Relaxed point defects in TeCdO4 (Pbcn)

Each is one defect in a periodic cell, named by the atoms that it adds and removes. Nearby atoms may have rearranged, and its site needn't be the most stable one. Unless it was free, the lattice is the bulk crystal's, which may come from another functional.

One O vacancy (Cd16O63Te16, charge +2), loosely relaxed in r2SCAN:
95
Lattice="10.0519 0 0 5.026 0 -10.0204 0 12.5744 0" pbc="T T T"
O 8.619 5.749 -9.66
O 13.585 5.785 -9.692
O 13.893 11.933 -9.749
O 9.009 12.034 -9.668
O 8.697 8.496 -9.468
O 13.641 8.51 -9.47
O 8.82 2.193 -9.386
O 14.254 2.288 -9.348
Te 4.864 0.662 -8.866
Te 10.032 0.932 -8.763
Cd 10.043 4.151 -8.768
Cd 4.982 4.365 -8.804
Te 7.57 7.212 -8.759
Te 12.513 7.214 -8.777
Cd 7.597 10.408 -8.777
Cd 12.445 10.373 -8.707
O 11.202 2.214 -8.115
O 6.432 8.498 -8.059
O 11.365 8.478 -8.059
O 6.496 5.739 -7.876
O 11.489 5.737 -7.877
O 11.098 12.055 -7.862
O 6.142 12.171 -7.873
O 3.977 0.594 -7.179
O 13.594 6.855 -7.18
O 8.992 0.591 -7.126
O 8.605 6.809 -7.15
O 8.658 4.036 -6.971
O 3.637 4.105 -6.997
O 3.965 10.435 -7.037
O 8.905 10.406 -6.932
Cd 12.527 2.194 -6.256
Te 7.535 5.344 -6.274
Te 12.551 5.39 -6.272
Cd 5.027 8.418 -6.286
Cd 10.039 8.438 -6.232
Te 5.066 11.67 -6.225
Te 10.052 11.682 -6.245
Cd 7.68 2.161 -6.04
O 6.374 4.018 -5.655
O 11.425 4.096 -5.567
O 6.216 10.385 -5.601
O 11.211 10.399 -5.585
O 6.082 0.604 -5.402
O 11.118 0.585 -5.356
O 6.454 6.784 -5.379
O 11.495 6.837 -5.352
O 3.561 5.738 -4.667
O 8.562 5.679 -4.651
O 3.99 12.04 -4.667
O 9.017 12.064 -4.623
O 3.885 2.211 -4.479
O 3.644 8.483 -4.481
O 8.648 8.454 -4.476
O 8.958 2.243 -4.294
Te 5.024 0.952 -3.756
Cd 4.994 4.162 -3.802
Te 2.512 7.201 -3.754
Te 7.51 7.174 -3.778
Cd 2.548 10.394 -3.787
Cd 7.533 10.398 -3.779
Te 10.114 0.923 -3.72
Cd 10.092 4.174 -3.703
O 6.183 2.241 -3.121
O 6.373 8.468 -3.099
O 11.254 2.188 -3.016
O 11.433 8.487 -3.048
O 6.457 5.7 -2.873
O 11.163 11.993 -2.865
O 6.093 12.057 -2.887
O 1.459 5.729 -2.83
O 3.982 0.582 -2.153
O 3.573 6.838 -2.153
O 8.559 6.814 -2.168
O 9.042 0.512 -2.116
O 8.942 10.283 -2.036
O 3.888 10.403 -1.954
O 3.66 4.083 -1.94
O 8.689 4.078 -1.886
Cd 7.533 2.169 -1.327
Te 7.5 5.366 -1.26
Cd 5.018 8.448 -1.282
Te 10.064 11.551 -1.342
Te 5.037 11.681 -1.269
Cd 2.548 2.157 -1.245
Te 2.533 5.37 -1.236
Cd 10.033 8.342 -1.237
O 6.184 10.401 -0.589
O 1.417 4.077 -0.481
O 6.412 4.05 -0.536
O 1.088 10.324 -0.497
O 6.072 0.604 -0.365
O 6.438 6.826 -0.366
O 1.027 0.477 -0.335
O 1.469 6.827 -0.332

One Cd vacancy (Cd15O64Te16, charge -1, atomic moments summing to 0.9 μB), loosely relaxed in r2SCAN:
95
Lattice="10.0519 0 0 5.026 0 -10.0204 0 12.5744 0" pbc="T T T"
O 8.598 5.731 -9.677
O 13.613 5.757 -9.666
O 8.99 12.021 -9.661
O 14.029 11.995 -9.659
O 8.942 2.206 -9.49
O 8.655 8.475 -9.461
O 13.706 8.5 -9.462
O 13.86 2.139 -9.432
Te 10.053 0.913 -8.77
Te 5.032 0.952 -8.769
Cd 10.052 4.153 -8.768
Te 7.515 7.184 -8.757
Te 12.587 7.184 -8.777
Cd 7.523 10.414 -8.769
Cd 12.581 10.416 -8.766
O 6.257 2.136 -8.114
O 11.167 2.204 -8.052
O 6.394 8.499 -8.076
O 11.446 8.475 -8.076
O 11.504 5.73 -7.861
O 6.49 5.755 -7.872
O 6.073 11.989 -7.875
O 11.112 12.02 -7.875
O 8.996 0.546 -7.165
O 8.607 6.846 -7.161
O 3.989 0.553 -7.139
O 13.616 6.84 -7.148
O 8.678 4.087 -6.959
O 8.922 10.368 -6.971
O 3.877 10.37 -6.938
O 3.623 4.048 -6.849
Cd 12.578 2.148 -6.273
Cd 7.522 2.157 -6.285
Te 7.518 5.371 -6.287
Te 12.559 5.39 -6.253
Cd 5.023 8.427 -6.273
Cd 10.047 8.424 -6.284
Te 5.032 11.654 -6.27
Te 10.055 11.652 -6.271
O 11.399 4.103 -5.551
O 6.161 10.367 -5.559
O 11.186 10.367 -5.569
O 6.432 4.074 -5.529
O 6.092 0.544 -5.353
O 11.109 0.548 -5.374
O 6.464 6.836 -5.357
O 11.502 6.857 -5.361
O 8.588 5.736 -4.671
O 8.995 12.016 -4.667
O 3.563 5.756 -4.637
O 3.979 12.02 -4.648
O 8.913 2.196 -4.471
O 3.647 8.507 -4.458
O 8.663 8.483 -4.466
O 3.892 2.197 -4.441
Te 5.03 0.909 -3.751
Te 10.044 0.912 -3.765
Cd 5.041 4.152 -3.775
Te 2.511 7.223 -3.759
Te 7.537 7.187 -3.76
Cd 2.512 10.437 -3.758
Cd 7.538 10.414 -3.758
Cd 10.036 4.151 -3.745
O 11.185 2.196 -3.076
O 6.411 8.482 -3.051
O 11.427 8.507 -3.058
O 6.161 2.195 -3.046
O 1.461 5.756 -2.88
O 11.093 12.019 -2.868
O 6.489 5.735 -2.845
O 6.08 12.013 -2.85
O 8.984 0.548 -2.162
O 8.609 6.839 -2.161
O 3.574 6.858 -2.157
O 3.967 0.548 -2.142
O 3.682 4.107 -1.966
O 8.648 4.078 -1.988
O 8.913 10.37 -1.954
O 3.889 10.368 -1.945
Te 2.519 5.39 -1.267
Cd 2.5 2.148 -1.245
Cd 7.556 2.159 -1.236
Te 7.559 5.372 -1.231
Cd 5.028 8.424 -1.233
Cd 10.051 8.425 -1.244
Te 5.023 11.652 -1.244
Te 10.043 11.657 -1.243
O 1.41 4.049 -0.675
O 6.403 4.085 -0.556
O 1.143 10.368 -0.575
O 6.154 10.366 -0.544
O 1.044 0.549 -0.38
O 6.084 0.544 -0.353
O 1.462 6.839 -0.369
O 6.468 6.845 -0.355

One interstitial O atom (Cd16O65Te16, charge -2), loosely relaxed in r2SCAN:
97
Lattice="10.0519 0 0 5.026 0 -10.0204 0 12.5744 0" pbc="T T T"
O 8.688 5.826 -9.689
O 13.647 5.751 -9.701
O 8.989 12.015 -9.653
O 14.008 11.989 -9.73
O 8.776 2.194 -9.492
O 13.707 8.501 -9.497
O 8.722 8.552 -9.43
Cd 5.036 4.097 -8.853
Te 4.851 1.024 -8.837
Te 9.946 0.956 -8.755
O 13.195 1.837 -8.752
Cd 9.998 4.163 -8.826
Te 7.582 7.25 -8.78
Te 12.586 7.217 -8.791
Cd 7.476 10.499 -8.78
Cd 12.601 10.479 -8.698
O 6.427 8.502 -8.071
O 11.446 8.499 -8.094
O 5.974 2.196 -7.891
O 10.829 2.31 -7.871
O 11.538 5.739 -7.901
O 6.516 5.756 -7.912
O 6.088 12.019 -7.865
O 11.092 12.095 -7.88
O 8.902 0.487 -7.166
O 8.616 6.856 -7.161
O 13.638 6.865 -7.187
O 3.999 0.395 -7.053
O 3.718 4.141 -6.991
O 8.664 4.094 -6.973
O 8.953 10.353 -6.991
O 3.961 10.3 -6.933
Cd 12.644 2.105 -6.481
Cd 7.509 2.127 -6.255
Te 7.54 5.384 -6.285
Te 12.602 5.377 -6.291
Cd 5.061 8.435 -6.281
Cd 10.072 8.456 -6.279
Te 5.1 11.634 -6.268
Te 10.058 11.665 -6.287
O 6.41 4.114 -5.562
O 11.493 4.083 -5.581
O 6.234 10.34 -5.551
O 11.228 10.387 -5.618
O 11.109 0.551 -5.39
O 6.493 6.856 -5.381
O 11.537 6.852 -5.408
O 6.169 0.511 -5.295
O 8.602 5.741 -4.672
O 3.61 5.765 -4.686
O 9.024 11.992 -4.666
O 4.076 11.962 -4.597
O 3.945 2.176 -4.528
O 8.942 2.18 -4.47
O 3.683 8.513 -4.49
O 8.688 8.49 -4.47
Te 10.077 0.89 -3.764
Cd 5.04 4.093 -3.766
Cd 10.091 4.116 -3.795
Te 2.547 7.228 -3.808
Te 7.549 7.213 -3.774
Cd 2.565 10.456 -3.786
Te 5.062 0.92 -3.741
Cd 7.548 10.462 -3.728
O 11.23 2.187 -3.113
O 6.426 8.495 -3.052
O 11.447 8.505 -3.133
O 6.185 2.203 -3.005
O 1.523 5.769 -2.895
O 6.485 5.751 -2.876
O 11.153 11.989 -2.889
O 6.132 12.046 -2.795
O 9.041 0.485 -2.176
O 8.608 6.844 -2.176
O 3.629 6.913 -2.195
O 3.97 0.564 -2.148
O 3.725 4.132 -1.954
O 8.675 4.115 -2.018
O 8.966 10.339 -1.992
O 3.935 10.389 -1.939
Te 2.617 5.445 -1.291
Te 7.55 5.371 -1.279
Cd 10.054 8.39 -1.308
Cd 5.069 8.502 -1.214
Te 10.132 11.587 -1.244
Te 5.036 11.71 -1.23
Cd 2.199 2.123 -1.112
Cd 7.742 2.139 -1.041
O 1.146 10.197 -0.608
O 6.451 4.084 -0.536
O 1.468 4.244 -0.549
O 6.183 10.436 -0.509
O 6.501 6.849 -0.38
O 1.554 6.93 -0.395
O 6.023 0.646 -0.322
O 9.978 2.278 -0.283
O 1.226 0.202 -0.25

One interstitial O atom (Cd16O65Te16, charge -1, atomic moments summing to 0.9 μB), loosely relaxed in r2SCAN:
97
Lattice="10.0519 0 0 5.026 0 -10.0204 0 12.5744 0" pbc="T T T"
O 13.642 5.743 -9.694
O 8.665 5.783 -9.681
O 8.993 12.021 -9.661
O 14.008 12.025 -9.724
O 8.839 2.204 -9.471
O 8.709 8.526 -9.452
O 13.715 8.496 -9.483
Te 9.986 0.937 -8.752
Te 4.909 0.982 -8.826
O 13.276 1.931 -8.813
Cd 5.045 4.144 -8.805
Cd 10.037 4.156 -8.789
Te 7.578 7.228 -8.777
Te 12.588 7.211 -8.78
Cd 7.507 10.471 -8.76
Cd 12.597 10.453 -8.729
O 6.428 8.492 -8.074
O 11.447 8.492 -8.085
O 6.029 2.204 -7.977
O 10.953 2.263 -7.907
O 6.518 5.746 -7.894
O 11.543 5.734 -7.885
O 6.068 12.027 -7.892
O 11.104 12.064 -7.881
O 8.936 0.5 -7.163
O 8.621 6.847 -7.163
O 13.643 6.858 -7.175
O 3.986 0.446 -7.091
O 3.716 4.128 -6.958
O 8.679 4.088 -6.963
O 8.951 10.354 -6.983
O 3.937 10.323 -6.946
Cd 12.636 2.133 -6.369
Cd 7.523 2.136 -6.269
Te 7.552 5.38 -6.273
Te 12.602 5.38 -6.273
Cd 5.058 8.439 -6.273
Cd 10.075 8.441 -6.272
Te 5.074 11.645 -6.28
Te 10.065 11.656 -6.278
O 6.42 4.101 -5.564
O 11.486 4.084 -5.569
O 6.219 10.363 -5.573
O 11.222 10.375 -5.599
O 11.122 0.548 -5.383
O 11.538 6.847 -5.385
O 6.497 6.852 -5.379
O 6.138 0.532 -5.333
O 8.607 5.746 -4.664
O 3.606 5.756 -4.667
O 9.024 11.999 -4.666
O 4.044 11.985 -4.625
O 3.927 2.187 -4.49
O 8.944 2.185 -4.473
O 3.68 8.503 -4.47
O 8.688 8.496 -4.469
Te 5.056 0.914 -3.755
Te 10.076 0.896 -3.769
Cd 5.05 4.117 -3.767
Cd 10.085 4.129 -3.788
Te 2.545 7.216 -3.78
Te 7.549 7.218 -3.77
Cd 2.557 10.441 -3.781
Cd 7.557 10.452 -3.745
O 11.206 2.191 -3.072
O 6.422 8.507 -3.065
O 11.454 8.497 -3.093
O 6.186 2.197 -3.036
O 1.509 5.749 -2.876
O 6.475 5.766 -2.87
O 11.154 12.003 -2.881
O 6.119 12.038 -2.822
O 9.024 0.491 -2.186
O 3.618 6.873 -2.171
O 8.6 6.858 -2.164
O 3.982 0.564 -2.15
O 3.703 4.095 -1.962
O 8.649 4.121 -2.041
O 8.963 10.347 -1.974
O 3.926 10.385 -1.944
Te 2.592 5.401 -1.275
Te 7.544 5.38 -1.276
Cd 10.07 8.406 -1.277
Te 10.116 11.618 -1.259
Cd 2.404 2.127 -1.208
Cd 7.623 2.141 -1.204
Cd 5.062 8.473 -1.234
Te 5.041 11.689 -1.237
O 1.15 10.274 -0.575
O 6.437 4.088 -0.548
O 1.459 4.154 -0.549
O 6.185 10.412 -0.528
O 6.499 6.848 -0.365
O 1.524 6.874 -0.377
O 1.172 0.352 -0.292
O 6.05 0.612 -0.329
O 9.738 2.326 -0.24

One interstitial Cd atom (Cd17O64Te16, charge +2), loosely relaxed in r2SCAN:
97
Lattice="10.0519 0 0 5.026 0 -10.0204 0 12.5744 0" pbc="T T T"
O 8.575 5.625 -9.656
O 13.606 5.795 -9.69
O 9.026 12.009 -9.661
O 14.012 12.023 -9.685
O 9.022 2.174 -9.627
O 13.928 2.188 -9.466
O 8.69 8.435 -9.456
O 13.705 8.522 -9.47
Te 4.978 0.876 -8.754
Te 10.096 0.876 -8.783
Cd 7.537 3.479 -8.769
Cd 4.701 4.162 -8.804
Te 7.538 7.173 -8.768
Te 12.562 7.255 -8.769
Cd 7.538 10.404 -8.768
Cd 12.564 10.446 -8.768
Cd 10.372 4.162 -8.735
O 11.198 2.189 -8.072
O 6.385 8.435 -8.081
O 11.42 8.522 -8.067
O 6.052 2.174 -7.911
O 6.499 5.625 -7.882
O 6.051 12.009 -7.876
O 11.116 12.025 -7.853
O 11.518 5.795 -7.848
O 3.931 0.528 -7.156
O 8.992 0.599 -7.192
O 8.583 6.807 -7.157
O 13.63 6.842 -7.168
O 8.673 4.069 -6.971
O 3.857 10.346 -6.961
O 8.894 10.4 -6.968
O 3.616 4.089 -6.901
Cd 5.012 8.431 -6.265
Cd 10.04 8.458 -6.278
Te 4.996 11.621 -6.266
Te 10.032 11.673 -6.259
Cd 12.549 2.154 -6.201
Te 7.535 5.389 -6.216
Te 12.555 5.415 -6.229
Cd 7.497 2.057 -6.009
O 11.381 4.131 -5.594
O 6.151 10.35 -5.586
O 6.438 4.063 -5.538
O 11.149 10.392 -5.538
O 6.057 0.501 -5.363
O 11.079 0.575 -5.374
O 6.468 6.833 -5.372
O 11.512 6.883 -5.354
O 8.606 5.755 -4.653
O 3.954 12.003 -4.654
O 8.962 12.074 -4.666
O 3.562 5.752 -4.632
O 8.663 8.511 -4.487
O 3.871 2.175 -4.407
O 8.908 2.242 -4.381
O 3.66 8.513 -4.441
Te 5.024 0.874 -3.758
Te 10.049 0.925 -3.758
Cd 5.024 4.126 -3.758
Cd 10.05 4.174 -3.758
Te 2.518 7.243 -3.751
Te 7.53 7.245 -3.767
Cd 7.542 10.442 -3.775
Cd 2.507 10.442 -3.742
O 6.175 2.176 -3.11
O 11.19 2.242 -3.135
O 6.388 8.515 -3.076
O 11.437 8.51 -3.031
O 1.442 5.755 -2.864
O 6.487 5.753 -2.885
O 6.096 12.003 -2.862
O 11.138 12.073 -2.852
O 3.991 0.501 -2.153
O 8.586 6.883 -2.163
O 9.02 0.574 -2.142
O 3.579 6.832 -2.145
O 3.611 4.062 -1.979
O 8.953 10.39 -1.98
O 8.718 4.131 -1.923
O 3.899 10.35 -1.93
Cd 2.55 2.058 -1.509
Cd 7.55 2.154 -1.317
Te 2.513 5.387 -1.301
Te 7.544 5.415 -1.288
Cd 5.036 8.431 -1.253
Te 5.055 11.621 -1.251
Te 10.07 11.671 -1.259
Cd 10.06 8.456 -1.239
O 6.43 4.089 -0.617
O 6.194 10.346 -0.555
O 1.373 4.069 -0.546
O 1.156 10.398 -0.549
O 6.118 0.528 -0.361
O 1.466 6.807 -0.358
O 1.057 0.599 -0.325
O 6.469 6.842 -0.349

One interstitial Te atom (Cd16O64Te17, charge +6), loosely relaxed in r2SCAN:
97
Lattice="10.0519 0 0 5.026 0 -10.0204 0 12.5744 0" pbc="T T T"
O 13.621 5.835 -9.721
O 14.013 12.029 -9.707
O 8.964 12.126 -9.674
O 8.576 5.226 -9.575
O 13.973 2.197 -9.503
O 8.761 2.368 -9.483
O 8.758 8.352 -9.454
O 13.714 8.537 -9.468
Te 4.984 0.85 -8.829
Te 7.533 3.637 -8.777
Cd 10.644 4.16 -8.828
Te 7.536 7.206 -8.776
Te 12.561 7.276 -8.78
Cd 7.538 10.479 -8.778
Cd 12.561 10.454 -8.776
Te 10.081 0.855 -8.729
Cd 4.415 4.148 -8.744
O 11.136 2.21 -8.058
O 6.294 2.376 -8.077
O 6.309 8.349 -8.1
O 11.407 8.536 -8.091
O 6.494 5.23 -7.974
O 11.116 12.041 -7.853
O 6.108 12.126 -7.884
O 11.505 5.833 -7.838
O 8.969 0.584 -7.184
O 4.027 0.673 -7.174
O 8.556 3.901 -7.179
O 8.495 6.641 -7.204
O 13.624 6.833 -7.16
O 3.86 10.423 -7.01
O 8.916 10.378 -7.026
O 3.588 4.082 -6.782
Cd 10.068 8.449 -6.306
Te 5.01 11.659 -6.279
Te 7.446 5.325 -6.153
Te 12.513 5.444 -6.194
Cd 4.934 8.484 -6.248
Te 10.037 11.631 -6.249
Cd 12.496 2.166 -6.114
Cd 7.552 1.917 -5.937
O 6.17 10.358 -5.669
O 11.279 4.174 -5.646
O 6.474 3.929 -5.502
O 11.152 10.361 -5.524
O 6.061 0.495 -5.366
O 11.065 0.554 -5.388
O 6.401 6.77 -5.43
O 11.5 6.914 -5.311
O 8.613 5.721 -4.723
O 3.958 12.012 -4.678
O 8.946 12.068 -4.684
O 3.525 5.749 -4.586
O 8.622 8.495 -4.605
O 3.858 2.174 -4.392
O 3.683 8.531 -4.389
O 8.901 2.243 -4.336
Te 5.021 0.875 -3.768
Te 10.049 0.906 -3.766
Cd 5.021 4.095 -3.765
Cd 10.05 4.161 -3.768
Te 7.516 7.268 -3.808
Cd 7.523 10.461 -3.812
Te 2.532 7.266 -3.73
Cd 2.524 10.458 -3.724
O 11.196 2.243 -3.195
O 6.181 2.175 -3.146
O 6.368 8.535 -3.145
O 6.523 5.753 -2.951
O 11.476 8.492 -2.935
O 6.089 12.015 -2.857
O 11.156 12.068 -2.854
O 1.436 5.719 -2.81
O 3.981 0.491 -2.173
O 8.6 6.914 -2.226
O 9.033 0.55 -2.148
O 3.644 6.766 -2.105
O 3.569 3.928 -2.025
O 8.955 10.355 -2.02
O 8.824 4.176 -1.888
O 3.88 10.355 -1.868
Cd 2.495 1.915 -1.595
Cd 7.601 2.166 -1.433
Te 2.598 5.325 -1.375
Te 7.586 5.446 -1.344
Cd 5.112 8.485 -1.288
Te 10.065 11.627 -1.293
Te 5.036 11.66 -1.257
Cd 10.033 8.446 -1.229
O 6.459 4.082 -0.761
O 1.137 10.376 -0.514
O 6.189 10.426 -0.525
O 1.075 0.582 -0.352
O 6.014 0.679 -0.365
O 1.48 3.905 -0.352
O 6.472 6.832 -0.376
O 1.551 6.643 -0.328

One interstitial Te atom (Cd16O64Te17, charge +4), loosely relaxed in r2SCAN:
97
Lattice="10.0519 0 0 5.026 0 -10.0204 0 12.5744 0" pbc="T T T"
O 13.948 11.96 -9.666
O 8.934 12.169 -9.659
O 13.601 5.737 -9.591
O 8.623 5.756 -9.601
O 8.641 8.501 -9.483
O 13.997 2.188 -9.387
O 8.964 2.329 -9.384
O 13.714 8.482 -9.376
Te 4.985 0.771 -8.821
Cd 7.545 10.433 -8.805
Te 10.118 0.88 -8.724
Cd 10.137 4.249 -8.692
Te 12.57 7.212 -8.691
Te 7.524 7.254 -8.714
Cd 12.529 10.386 -8.706
O 6.468 2.053 -8.591
Cd 4.911 4.189 -8.632
O 11.184 2.253 -8.129
O 6.377 8.522 -8.046
O 11.428 8.474 -7.978
O 6.488 5.746 -7.881
O 6.097 12.009 -7.879
O 11.505 5.738 -7.775
O 11.167 12.07 -7.805
O 9.03 0.601 -7.154
O 4.089 0.615 -7.134
O 3.583 6.782 -7.08
O 8.585 6.867 -7.129
O 8.959 10.403 -6.999
O 3.59 4.01 -6.895
O 8.725 4.103 -6.944
O 3.883 10.41 -6.911
Cd 12.558 2.026 -6.435
Cd 7.616 2.135 -6.254
Te 7.546 5.381 -6.294
Te 12.563 5.351 -6.209
Cd 5.02 8.434 -6.237
Cd 10.052 8.442 -6.197
Te 5.074 11.638 -6.226
Te 10.06 11.656 -6.217
O 6.397 4.012 -5.753
O 6.201 10.342 -5.569
O 11.188 10.377 -5.512
O 6.148 0.545 -5.363
O 11.442 4.026 -5.446
O 11.095 0.59 -5.293
O 6.433 6.767 -5.341
O 11.517 6.763 -5.275
O 8.941 12.036 -4.672
O 4.032 2.195 -4.576
O 3.56 5.58 -4.552
O 8.533 5.717 -4.647
O 4.016 12.042 -4.634
O 8.895 2.192 -4.401
O 3.667 8.417 -4.406
O 8.645 8.459 -4.446
Cd 5.378 4.135 -3.83
Cd 7.514 10.399 -3.767
Te 5.101 0.881 -3.736
Te 9.979 0.86 -3.701
Cd 9.74 4.156 -3.726
Te 2.539 7.149 -3.699
Te 7.493 7.204 -3.738
Cd 2.525 10.395 -3.74
Cd 2.517 3.363 -3.627
O 6.214 2.203 -3.058
O 11.441 8.382 -2.977
O 6.351 8.476 -3.048
O 11.013 11.939 -2.878
O 11.014 2.148 -2.801
O 1.496 5.544 -2.757
O 6.467 5.729 -2.806
O 6.109 12.012 -2.825
O 3.997 0.623 -2.15
O 8.904 0.463 -2.127
O 3.623 6.743 -2.105
O 8.566 6.81 -2.132
O 8.799 10.249 -1.942
O 3.834 10.411 -1.911
O 8.679 4.086 -1.801
O 3.54 3.91 -1.709
Te 9.952 11.52 -1.295
Te 4.987 11.694 -1.253
Cd 7.541 2.155 -1.185
Te 7.512 5.396 -1.177
Cd 9.997 8.357 -1.21
Cd 5.047 8.473 -1.212
Te 2.553 5.431 -1.139
O 1.055 10.287 -0.555
Te 2.347 2.235 -0.453
O 6.358 4.099 -0.532
O 6.068 10.424 -0.457
O 0.977 0.398 -0.405
O 6.065 0.594 -0.332
O 1.486 4.027 -0.268
O 1.431 6.776 -0.308
O 6.476 6.852 -0.278

One interstitial Te atom (Cd16O64Te17, charge +5, atomic moments summing to 0.9 μB), loosely relaxed in r2SCAN:
97
Lattice="10.0519 0 0 5.026 0 -10.0204 0 12.5744 0" pbc="T T T"
O 13.612 5.825 -9.713
O 14.007 12.025 -9.71
O 8.989 12.074 -9.668
O 8.566 5.388 -9.613
O 13.968 2.193 -9.49
O 8.835 2.272 -9.514
O 8.724 8.354 -9.46
O 13.712 8.532 -9.471
Te 4.983 0.842 -8.815
Te 7.535 3.565 -8.78
Cd 4.478 4.157 -8.759
Cd 10.592 4.16 -8.796
Te 7.536 7.156 -8.776
Te 12.561 7.273 -8.776
Cd 7.536 10.419 -8.779
Cd 12.562 10.449 -8.778
Te 10.09 0.845 -8.743
O 11.156 2.196 -8.067
O 6.347 8.356 -8.096
O 11.409 8.534 -8.087
O 6.235 2.272 -8.045
O 6.505 5.387 -7.945
O 6.084 12.073 -7.888
O 11.506 5.827 -7.841
O 11.117 12.027 -7.847
O 4.001 0.627 -7.17
O 8.976 0.584 -7.185
O 8.54 6.691 -7.181
O 13.629 6.83 -7.169
O 8.601 3.958 -7.112
O 3.852 10.396 -6.996
O 8.902 10.38 -7.007
O 3.589 4.077 -6.815
Cd 10.047 8.445 -6.306
Cd 4.963 8.462 -6.266
Te 5.003 11.64 -6.277
Te 7.478 5.359 -6.17
Te 12.523 5.439 -6.206
Te 10.029 11.636 -6.248
Cd 12.507 2.158 -6.135
Cd 7.534 1.949 -5.932
O 11.299 4.164 -5.643
O 6.16 10.35 -5.641
O 6.462 3.973 -5.538
O 11.14 10.363 -5.522
O 6.054 0.494 -5.372
O 11.064 0.557 -5.387
O 6.425 6.793 -5.405
O 11.503 6.909 -5.334
O 8.607 5.731 -4.691
O 3.955 12.01 -4.673
O 8.943 12.074 -4.679
O 3.537 5.75 -4.607
O 8.634 8.501 -4.562
O 3.859 2.172 -4.39
O 3.679 8.531 -4.419
O 8.903 2.249 -4.344
Te 5.023 0.871 -3.767
Te 10.047 0.912 -3.767
Cd 5.023 4.104 -3.77
Cd 10.049 4.169 -3.767
Te 2.529 7.266 -3.752
Te 7.516 7.267 -3.787
Cd 7.526 10.453 -3.802
Cd 2.52 10.454 -3.736
O 11.192 2.249 -3.193
O 6.187 2.173 -3.147
O 6.366 8.53 -3.117
O 11.465 8.502 -2.974
O 6.511 5.749 -2.93
O 6.092 12.01 -2.863
O 11.154 12.074 -2.859
O 1.438 5.733 -2.846
O 3.991 0.496 -2.164
O 8.592 6.906 -2.202
O 9.031 0.557 -2.149
O 3.621 6.795 -2.132
O 3.585 3.974 -2.003
O 8.958 10.363 -2.016
O 8.798 4.162 -1.892
O 3.885 10.351 -1.893
Cd 2.511 1.951 -1.605
Cd 7.589 2.158 -1.401
Te 2.569 5.359 -1.37
Te 7.572 5.434 -1.329
Cd 5.081 8.463 -1.271
Te 5.044 11.642 -1.26
Te 10.069 11.636 -1.289
Cd 10.048 8.444 -1.232
O 6.452 4.076 -0.72
O 1.142 10.378 -0.53
O 6.194 10.396 -0.541
O 1.07 0.582 -0.352
O 6.045 0.629 -0.366
O 1.447 3.957 -0.427
O 1.509 6.69 -0.354
O 6.469 6.829 -0.367

O in place of one Cd atom (Cd15O65Te16, charge +2, atomic moments summing to 1.8 μB), loosely relaxed in r2SCAN:
96
Lattice="10.0519 0 0 5.026 0 -10.0204 0 12.5744 0" pbc="T T T"
O 8.613 5.728 -9.687
O 9.008 12.047 -9.674
O 13.918 12.099 -9.689
O 13.603 5.727 -9.647
O 8.672 8.451 -9.472
O 13.687 8.503 -9.46
O 8.889 2.21 -9.447
O 14.088 2.378 -9.289
Te 5.027 0.728 -8.77
Te 10.054 0.935 -8.771
O 5.035 3.284 -8.763
Cd 10.054 4.154 -8.77
Te 12.569 7.175 -8.809
Cd 7.606 10.377 -8.813
Te 7.536 7.176 -8.732
Cd 12.496 10.377 -8.731
O 6.031 2.37 -8.248
O 11.222 2.206 -8.096
O 11.432 8.449 -8.067
O 6.415 8.501 -8.079
O 6.504 5.727 -7.892
O 11.493 5.727 -7.853
O 11.093 12.042 -7.866
O 6.183 12.092 -7.852
O 4.009 0.578 -7.173
O 8.63 6.821 -7.153
O 13.612 6.815 -7.162
O 8.996 0.603 -7.145
O 8.685 4.049 -6.956
O 3.964 10.401 -7.035
O 8.886 10.41 -6.946
O 3.539 4.011 -6.824
Te 7.532 5.356 -6.3
Cd 5.049 8.39 -6.292
Cd 10.017 8.451 -6.283
Te 10.033 11.682 -6.254
Cd 12.489 2.124 -6.22
Te 12.518 5.457 -6.247
Te 5.063 11.636 -6.228
Cd 7.621 2.183 -6.118
O 6.4 4.046 -5.605
O 6.19 10.353 -5.56
O 11.183 10.401 -5.577
O 11.431 4.102 -5.544
O 6.076 0.572 -5.402
O 11.106 0.573 -5.351
O 6.473 6.798 -5.363
O 11.472 6.873 -5.344
O 8.584 5.692 -4.669
O 3.544 5.775 -4.655
O 3.969 12.026 -4.676
O 8.992 12.068 -4.631
O 3.853 2.203 -4.472
O 3.631 8.531 -4.501
O 8.675 8.455 -4.455
O 8.939 2.255 -4.356
Te 5.006 0.932 -3.784
Cd 5.023 4.189 -3.839
Te 7.54 7.162 -3.76
Te 2.51 7.262 -3.759
Cd 2.511 10.441 -3.761
Cd 7.54 10.38 -3.763
Te 10.074 0.936 -3.738
Cd 10.056 4.192 -3.68
O 6.145 2.249 -3.167
O 6.405 8.455 -3.064
O 11.229 2.204 -3.046
O 11.441 8.531 -3.02
O 6.497 5.69 -2.851
O 1.479 5.775 -2.862
O 6.082 12.061 -2.888
O 11.106 12.026 -2.844
O 3.975 0.575 -2.168
O 8.609 6.798 -2.158
O 3.603 6.876 -2.175
O 9.003 0.577 -2.119
O 3.646 4.105 -1.974
O 8.882 10.358 -1.959
O 8.68 4.046 -1.912
O 3.886 10.401 -1.94
Cd 7.456 2.183 -1.398
Cd 2.591 2.124 -1.296
Te 2.559 5.46 -1.27
Te 10.012 11.639 -1.292
Te 5.042 11.679 -1.265
Te 7.549 5.359 -1.219
Cd 5.06 8.449 -1.238
Cd 10.027 8.392 -1.226
O 1.492 4.01 -0.691
O 6.397 4.05 -0.564
O 6.184 10.405 -0.571
O 1.055 10.403 -0.483
O 6.085 0.598 -0.376
O 1.463 6.815 -0.356
O 6.448 6.82 -0.366
O 1.02 0.578 -0.347
